Relaxed structures: R-3c Al2O3(0001) on Pbcn CaB2O4(001)

5 cells of Al2O3(0001) on 2 of CaB2O4(001), with [10-10] along [010]; the film is strained by +4.0% and −2.1% in the plane and −0.2% along its normal. The learned potential PET-MAD placed the film on the substrate, for up to three pairs of terminations. DFT then relaxed up to 6 Å on each side of the interface, with the rest of the substrate held and the rest of the film rigid, and the same atoms of each slab alone.

The interface (80 Al, 48 B, 24 Ca and 216 O atoms), relaxed in r2SCAN+rVV10:
368
Lattice="-8.5528 0 0 -4.2764 -11.6217 0 0 0 48" pbc="T T F"
O -11.686 -10.671 6.903
O -7.41 -10.671 6.903
B -11.281 -9.414 6.877
B -7.004 -9.414 6.877
O -9.89 -9.2 6.903
O -5.614 -9.2 6.903
O -7.753 -8.239 6.905
O -3.477 -8.239 6.905
B -9.143 -8.024 6.875
B -4.867 -8.024 6.875
O -9.549 -6.768 6.897
O -5.273 -6.768 6.897
Ca -9.45 -11.531 7.642
Ca -5.174 -11.531 7.642
Ca -7.315 -5.906 7.639
Ca -3.038 -5.906 7.639
O -7.968 -3.415 7.836
O -3.692 -3.415 7.836
O -5.831 -2.4 7.84
O -1.555 -2.4 7.84
B -9.339 -3.529 8.143
B -5.063 -3.529 8.143
B -7.202 -2.287 8.146
B -2.925 -2.287 8.146
O -9.794 -4.664 8.642
O -5.518 -4.664 8.642
O -7.659 -1.154 8.648
O -3.382 -1.154 8.648
O -9.534 -10.616 9.714
O -5.257 -10.616 9.714
O -7.395 -6.818 9.713
O -3.119 -6.818 9.713
B -9.965 -9.383 9.936
B -5.688 -9.383 9.936
B -7.827 -8.052 9.934
B -3.55 -8.052 9.934
O -11.346 -9.205 10.076
O -7.07 -9.205 10.076
O -9.208 -8.23 10.076
O -4.931 -8.23 10.076
Ca -9.704 -5.777 10.665
Ca -5.428 -5.777 10.665
Ca -7.567 -0.036 10.668
Ca -3.291 -0.036 10.668
O -9.223 -3.398 11.362
O -4.947 -3.398 11.362
O -7.085 -2.413 11.367
O -2.809 -2.413 11.367
B -7.839 -3.57 11.467
B -3.563 -3.57 11.467
B -5.701 -2.241 11.467
B -1.425 -2.241 11.467
O -7.402 -4.809 11.626
O -3.126 -4.809 11.626
O -5.264 -1.002 11.626
O -0.988 -1.002 11.626
O -11.842 -10.62 12.765
O -7.565 -10.62 12.765
O -9.704 -6.813 12.765
O -5.427 -6.813 12.765
B -11.406 -9.386 12.966
B -7.13 -9.386 12.966
B -9.268 -8.046 12.966
B -4.992 -8.046 12.966
O -10.02 -9.209 13.098
O -5.743 -9.209 13.098
O -7.882 -8.224 13.098
O -3.605 -8.224 13.098
Ca -7.39 -5.811 13.721
Ca -3.114 -5.811 13.721
Ca -5.252 0 13.721
Ca -0.975 0 13.721
O -7.882 -3.398 14.345
O -3.605 -3.398 14.345
O -5.743 -2.413 14.345
O -1.467 -2.413 14.345
B -9.268 -3.575 14.476
B -4.992 -3.575 14.476
B -7.13 -2.235 14.476
B -2.853 -2.235 14.476
O -9.704 -4.809 14.678
O -5.427 -4.809 14.678
O -7.565 -1.002 14.678
O -3.289 -1.002 14.678
O -9.54 -10.62 15.817
O -5.264 -10.62 15.817
O -7.402 -6.813 15.817
O -3.126 -6.813 15.817
B -9.976 -9.386 16.018
B -5.699 -9.386 16.018
B -7.838 -8.046 16.018
B -3.561 -8.046 16.018
O -11.362 -9.209 16.15
O -7.086 -9.209 16.15
O -9.224 -8.224 16.15
O -4.948 -8.224 16.15
Ca -9.716 -5.811 16.773
Ca -5.439 -5.811 16.773
Ca -7.577 0 16.773
Ca -3.301 0 16.773
O -9.224 -3.398 17.397
O -4.948 -3.398 17.397
O -7.086 -2.413 17.397
O -2.809 -2.413 17.397
B -7.838 -3.575 17.529
B -3.561 -3.575 17.529
B -5.699 -2.235 17.529
B -1.423 -2.235 17.529
O -7.402 -4.809 17.73
O -3.126 -4.809 17.73
O -5.264 -1.002 17.73
O -0.988 -1.002 17.73
O -11.894 -10.617 18.866
O -7.55 -10.627 18.872
O -9.718 -6.821 18.855
O -5.449 -6.833 18.901
B -11.43 -9.389 19.038
O -10.044 -9.224 19.017
B -9.288 -8.065 19.011
B -7.144 -9.398 19.133
O -7.913 -8.243 19.219
B -5.015 -8.056 19.161
O -3.624 -8.236 19.276
O -5.768 -9.204 19.38
Ca -9.562 -11.605 19.811
Ca -7.434 -5.809 19.815
Ca -3.101 -5.809 19.814
Ca -0.947 -0.01 19.882
O -7.907 -3.373 20.28
O -3.661 -3.364 20.307
O -1.503 -2.442 20.339
O -5.794 -2.388 20.425
B -9.275 -3.587 20.468
B -5.038 -3.55 20.513
B -2.879 -2.235 20.517
B -7.187 -2.2 20.552
O -9.685 -4.828 20.724
O -5.441 -4.792 20.754
O -3.264 -1.002 20.822
O -7.629 -0.999 20.863
O -9.24 -10.285 21.601
O -3.063 -6.814 22.035
O -7.467 -6.731 22.013
O -5.386 -10.616 22.158
B -9.867 -9.278 22.164
B -3.461 -8.077 22.226
B -5.713 -9.335 22.327
O -11.27 -9.238 22.334
O -4.859 -8.252 22.323
B -7.852 -7.945 22.397
O -7.047 -9.057 22.603
O -9.215 -8.127 22.624
Ca -5.395 -6.012 22.723
Ca -7.585 -11.449 22.811
Ca -9.685 -5.708 22.917
O -2.428 -3.385 22.895
O -8.717 -3.425 22.981
B -1.294 -2.663 23.15
O -4.347 -2.005 23.316
B -7.389 -3.331 23.407
B -3.741 -3.265 23.356
O -6.824 -2.048 23.437
Ca -12.307 -11.456 23.575
O -6.752 -4.452 23.642
B -5.588 -1.444 23.58
O -4.338 -4.368 23.724
O -1.315 -1.411 23.651
O -5.618 -0.075 23.695
Al -5.589 -4.195 25.16
Al -9.838 -11.185 25.423
Al -1.348 -1.741 25.46
O -11.394 -10.441 25.715
O -5.553 -10.491 25.832
O -8.382 -10.362 25.816
O -9.843 -8.121 25.843
O -7.142 -8.077 25.807
O -4.113 -8.027 25.809
O -5.558 -5.84 25.758
O -8.444 -5.669 25.782
O -2.818 -5.733 25.8
O -1.307 -3.43 25.825
O -8.359 -1.032 25.844
O -7.048 -3.435 25.91
O -2.898 -1.119 25.87
O -4.231 -3.36 25.977
O -5.564 -1.189 25.967
Al -5.618 -8.782 26.22
Al -9.889 -6.459 26.37
Al -11.281 -8.872 26.598
Al -7.024 -6.458 26.572
Al -2.783 -4.139 26.643
Al -7.028 -11.195 26.711
Al -4.183 -6.473 26.841
Al -6.996 -1.895 26.768
Al -8.489 -8.856 26.875
Al -8.435 -4.15 26.87
Al -4.188 -11.223 27.003
Al -4.228 -1.898 27.038
O -5.689 -7.406 27.819
O -9.938 -5.076 27.828
O -6.992 -9.723 27.932
O -10.033 -9.622 27.933
O -4.117 -9.598 27.939
O -11.245 -7.403 27.926
O -8.443 -7.272 27.936
O -7.01 -5.172 27.974
O -4.067 -4.994 28.009
O -2.742 -2.824 28.019
O -8.362 -2.649 27.994
O -7.071 -0.443 28.016
O -4.06 -0.29 28.023
O -1.442 -0.304 27.974
O -5.738 -2.595 28.061
Al -9.877 -11.221 28.822
Al -5.598 -4.247 28.792
Al -1.308 -1.927 28.826
Al -5.595 -8.89 28.907
Al -9.886 -6.559 28.934
Al -7.082 -11.217 29.308
Al -11.33 -8.89 29.255
Al -7.097 -6.526 29.279
Al -2.853 -4.205 29.312
Al -7.069 -1.905 29.327
O -8.613 -10.489 30.133
O -5.639 -10.314 30.149
O -4.336 -8.165 30.133
O -9.915 -7.989 30.149
O -8.613 -5.84 30.133
O -5.639 -5.665 30.149
O -4.336 -3.516 30.133
O -1.363 -3.341 30.149
O -8.613 -1.191 30.133
O -5.639 -1.016 30.149
O -11.214 -10.49 30.162
O -6.938 -8.166 30.162
O -2.661 -5.842 30.162
O -6.938 -3.517 30.162
O -2.661 -1.193 30.162
Al -4.19 -11.199 30.979
Al -8.466 -8.875 30.979
Al -4.19 -6.55 30.979
Al -8.466 -4.226 30.979
Al -4.19 -1.902 30.979
Al -9.935 -11.219 31.471
Al -5.659 -8.894 31.471
Al -9.935 -6.57 31.471
Al -5.659 -4.246 31.471
Al -1.383 -1.921 31.471
O -4.21 -9.779 32.301
O -9.791 -9.603 32.315
O -7.188 -9.601 32.289
O -8.486 -7.455 32.301
O -5.514 -7.279 32.315
O -2.911 -7.277 32.289
O -4.21 -5.13 32.301
O -9.791 -4.954 32.315
O -7.188 -4.953 32.289
O -8.486 -2.806 32.301
O -5.514 -2.63 32.315
O -2.911 -2.628 32.289
O -4.21 -0.482 32.301
O -7.188 -0.304 32.289
O -1.238 -0.305 32.315
Al -7.041 -11.218 33.134
Al -11.317 -8.893 33.134
Al -7.041 -6.569 33.134
Al -2.765 -4.245 33.134
Al -7.041 -1.92 33.134
Al -4.234 -11.199 33.624
Al -8.51 -8.874 33.624
Al -4.234 -6.55 33.624
Al -8.51 -4.226 33.624
Al -4.234 -1.901 33.624
O -5.762 -10.489 34.44
O -10.038 -8.165 34.44
O -5.762 -5.84 34.44
O -1.485 -3.516 34.44
O -5.762 -1.191 34.44
O -8.363 -10.49 34.469
O -11.341 -10.314 34.456
O -4.087 -8.166 34.469
O -7.065 -7.989 34.456
O -8.363 -5.842 34.469
O -2.788 -5.665 34.456
O -4.087 -3.517 34.469
O -7.065 -3.341 34.456
O -8.363 -1.193 34.469
O -2.788 -1.016 34.456
Al -9.892 -11.199 35.286
Al -5.615 -8.875 35.286
Al -9.892 -6.55 35.286
Al -5.615 -4.226 35.286
Al -1.339 -1.902 35.286
Al -7.085 -11.219 35.778
Al -11.361 -8.894 35.778
Al -7.085 -6.57 35.778
Al -2.808 -4.246 35.778
Al -7.085 -1.921 35.778
O -9.912 -9.779 36.608
O -6.94 -9.603 36.622
O -4.337 -9.601 36.596
O -5.636 -7.455 36.608
O -11.216 -7.279 36.622
O -8.613 -7.277 36.596
O -9.912 -5.13 36.608
O -6.94 -4.954 36.622
O -4.337 -4.953 36.596
O -5.636 -2.806 36.608
O -8.613 -2.628 36.596
O -2.663 -2.63 36.622
O -1.359 -0.482 36.608
O -6.94 -0.305 36.622
O -4.337 -0.304 36.596
Al -4.193 -11.22 37.445
Al -8.469 -8.896 37.445
Al -4.193 -6.572 37.445
Al -8.469 -4.247 37.445
Al -4.193 -1.923 37.445
Al -9.952 -11.2 37.909
Al -5.675 -8.876 37.909
Al -9.952 -6.551 37.909
Al -5.675 -4.227 37.909
Al -1.399 -1.902 37.909
O -11.462 -10.476 38.765
O -5.556 -10.466 38.811
O -8.515 -10.33 38.767
O -7.186 -8.152 38.765
O -9.833 -8.141 38.811
O -4.238 -8.006 38.767
O -5.556 -5.817 38.811
O -2.909 -5.828 38.765
O -8.515 -5.682 38.767
O -9.833 -3.492 38.811
O -7.186 -3.503 38.765
O -4.238 -3.357 38.767
O -5.556 -1.168 38.811
O -2.909 -1.179 38.765
O -8.515 -1.033 38.767
Al -7.077 -11.228 39.782
Al -11.353 -8.903 39.782
Al -7.077 -6.579 39.782
Al -2.8 -4.255 39.782
Al -7.077 -1.93 39.782
Al -4.251 -11.235 40.048
Al -8.527 -8.911 40.048
Al -4.251 -6.586 40.048
Al -8.527 -4.262 40.048
Al -4.251 -1.937 40.048
O -7.155 -9.743 40.905
O -4.134 -9.673 40.928
O -9.981 -9.589 40.908
O -2.879 -7.419 40.905
O -8.411 -7.349 40.928
O -5.705 -7.264 40.908
O -7.155 -5.095 40.905
O -4.134 -5.025 40.928
O -9.981 -4.94 40.908
O -2.879 -2.77 40.905
O -8.411 -2.7 40.928
O -5.705 -2.616 40.908
O -7.155 -0.446 40.905
O -4.134 -0.376 40.928
O -1.429 -0.291 40.908
Al -9.942 -11.273 41.081
Al -5.665 -8.949 41.081
Al -9.942 -6.624 41.081
Al -5.665 -4.3 41.081
Al -1.389 -1.976 41.081

The strained slab of R-3c Al2O3(0001) alone (80 Al and 120 O atoms), relaxed in r2SCAN+rVV10:
200
Lattice="-8.5528 0 0 -4.2764 -11.6217 0 0 0 28.8" pbc="T T F"
Al -9.867 -11.154 6.744
Al -5.59 -8.83 6.744
Al -9.867 -6.506 6.744
Al -5.59 -4.181 6.744
Al -1.314 -1.857 6.744
O -11.399 -10.431 6.844
O -7.123 -8.106 6.843
O -2.846 -5.782 6.843
O -7.123 -3.458 6.843
O -2.846 -1.134 6.843
O -5.551 -10.516 6.869
O -8.373 -10.362 6.867
O -9.828 -8.192 6.869
O -4.096 -8.038 6.866
O -5.551 -5.867 6.869
O -8.372 -5.713 6.867
O -9.828 -3.543 6.869
O -4.096 -3.389 6.867
O -5.552 -1.219 6.869
O -8.373 -1.065 6.866
Al -7.005 -11.196 7.72
Al -11.281 -8.871 7.72
Al -7.005 -6.547 7.72
Al -2.729 -4.223 7.72
Al -7.005 -1.899 7.72
Al -4.175 -11.204 7.986
Al -8.451 -8.879 7.986
Al -4.175 -6.555 7.986
Al -8.451 -4.231 7.986
Al -4.175 -1.906 7.986
O -7.014 -9.782 9.01
O -9.975 -9.647 8.962
O -4.067 -9.633 9.011
O -11.29 -7.457 9.01
O -8.343 -7.308 9.011
O -5.698 -7.322 8.963
O -7.014 -5.133 9.01
O -9.975 -4.998 8.963
O -4.067 -4.984 9.011
O -2.737 -2.808 9.01
O -8.343 -2.66 9.011
O -5.698 -2.674 8.963
O -7.014 -0.484 9.01
O -4.067 -0.335 9.011
O -1.422 -0.349 8.963
Al -9.854 -11.234 9.872
Al -5.577 -8.91 9.872
Al -9.854 -6.585 9.872
Al -5.577 -4.261 9.872
Al -1.301 -1.937 9.872
Al -7.061 -11.214 10.329
Al -11.338 -8.89 10.329
Al -7.061 -6.565 10.329
Al -2.785 -4.241 10.329
Al -7.061 -1.917 10.329
O -11.192 -10.508 11.185
O -8.59 -10.506 11.156
O -5.617 -10.331 11.172
O -6.915 -8.184 11.185
O -4.314 -8.182 11.156
O -9.893 -8.007 11.172
O -8.59 -5.858 11.156
O -2.639 -5.859 11.185
O -5.617 -5.682 11.172
O -6.915 -3.535 11.185
O -4.314 -3.533 11.156
O -1.34 -3.358 11.172
O -8.59 -1.209 11.156
O -2.639 -1.21 11.185
O -5.617 -1.034 11.172
Al -4.168 -11.217 12.002
Al -8.444 -8.892 12.002
Al -4.168 -6.568 12.002
Al -8.444 -4.244 12.002
Al -4.168 -1.919 12.002
Al -9.913 -11.236 12.494
Al -5.637 -8.912 12.494
Al -9.913 -6.588 12.494
Al -5.637 -4.263 12.494
Al -1.36 -1.939 12.494
O -4.188 -9.796 13.324
O -9.768 -9.62 13.338
O -7.165 -9.619 13.312
O -8.464 -7.472 13.324
O -5.492 -7.296 13.338
O -2.889 -7.295 13.312
O -4.188 -5.148 13.324
O -9.768 -4.972 13.338
O -7.165 -4.97 13.312
O -8.464 -2.824 13.324
O -5.492 -2.647 13.338
O -2.889 -2.646 13.312
O -4.188 -0.499 13.324
O -7.165 -0.321 13.312
O -1.215 -0.323 13.338
Al -7.019 -11.235 14.157
Al -11.295 -8.911 14.157
Al -7.019 -6.586 14.157
Al -2.742 -4.262 14.157
Al -7.019 -1.938 14.157
Al -4.211 -11.216 14.647
Al -8.487 -8.892 14.647
Al -4.211 -6.567 14.647
Al -8.488 -4.243 14.647
Al -4.211 -1.919 14.647
O -8.341 -10.508 15.492
O -5.739 -10.506 15.463
O -11.319 -10.331 15.479
O -10.016 -8.182 15.463
O -4.064 -8.184 15.492
O -7.042 -8.007 15.479
O -8.341 -5.859 15.492
O -5.739 -5.858 15.463
O -2.766 -5.682 15.479
O -4.064 -3.535 15.492
O -1.463 -3.533 15.463
O -7.042 -3.358 15.479
O -8.341 -1.21 15.492
O -5.739 -1.209 15.463
O -2.766 -1.034 15.479
Al -9.87 -11.217 16.309
Al -5.593 -8.892 16.309
Al -9.869 -6.568 16.309
Al -5.593 -4.244 16.309
Al -1.317 -1.919 16.309
Al -7.062 -11.236 16.801
Al -11.338 -8.912 16.801
Al -7.062 -6.588 16.801
Al -2.786 -4.263 16.801
Al -7.062 -1.939 16.801
O -9.89 -9.796 17.631
O -6.917 -9.62 17.645
O -4.315 -9.619 17.619
O -5.613 -7.472 17.631
O -11.194 -7.296 17.645
O -8.591 -7.295 17.619
O -9.89 -5.148 17.631
O -6.917 -4.972 17.645
O -4.315 -4.97 17.619
O -5.613 -2.824 17.631
O -8.591 -2.646 17.619
O -2.641 -2.647 17.645
O -1.337 -0.499 17.631
O -6.917 -0.323 17.645
O -4.315 -0.321 17.619
Al -4.17 -11.238 18.468
Al -8.447 -8.914 18.468
Al -4.17 -6.589 18.468
Al -8.447 -4.265 18.468
Al -4.17 -1.94 18.468
Al -9.929 -11.217 18.932
Al -5.653 -8.893 18.932
Al -9.929 -6.569 18.932
Al -5.653 -4.244 18.932
Al -1.376 -1.92 18.932
O -11.44 -10.494 19.788
O -5.534 -10.483 19.834
O -8.492 -10.348 19.79
O -9.81 -8.159 19.834
O -7.163 -8.169 19.788
O -4.216 -8.024 19.79
O -5.534 -5.834 19.834
O -2.887 -5.845 19.788
O -8.492 -5.699 19.79
O -9.81 -3.51 19.834
O -7.163 -3.521 19.788
O -4.216 -3.375 19.79
O -5.534 -1.186 19.834
O -2.887 -1.196 19.788
O -8.492 -1.05 19.79
Al -7.055 -11.245 20.805
Al -11.331 -8.921 20.805
Al -7.055 -6.597 20.805
Al -2.778 -4.272 20.805
Al -7.055 -1.948 20.805
Al -4.229 -11.252 21.071
Al -8.505 -8.928 21.071
Al -4.229 -6.604 21.071
Al -8.505 -4.279 21.071
Al -4.229 -1.955 21.071
O -7.133 -9.761 21.928
O -9.959 -9.606 21.93
O -2.857 -7.437 21.928
O -5.683 -7.282 21.93
O -7.133 -5.112 21.928
O -9.959 -4.958 21.93
O -2.857 -2.788 21.928
O -5.683 -2.633 21.93
O -7.133 -0.464 21.928
O -1.406 -0.309 21.93
O -4.112 -9.691 21.951
O -8.388 -7.367 21.951
O -4.112 -5.042 21.951
O -8.388 -2.718 21.951
O -4.112 -0.394 21.951
Al -9.919 -11.291 22.103
Al -5.643 -8.966 22.103
Al -9.919 -6.642 22.103
Al -5.643 -4.318 22.103
Al -1.366 -1.993 22.103
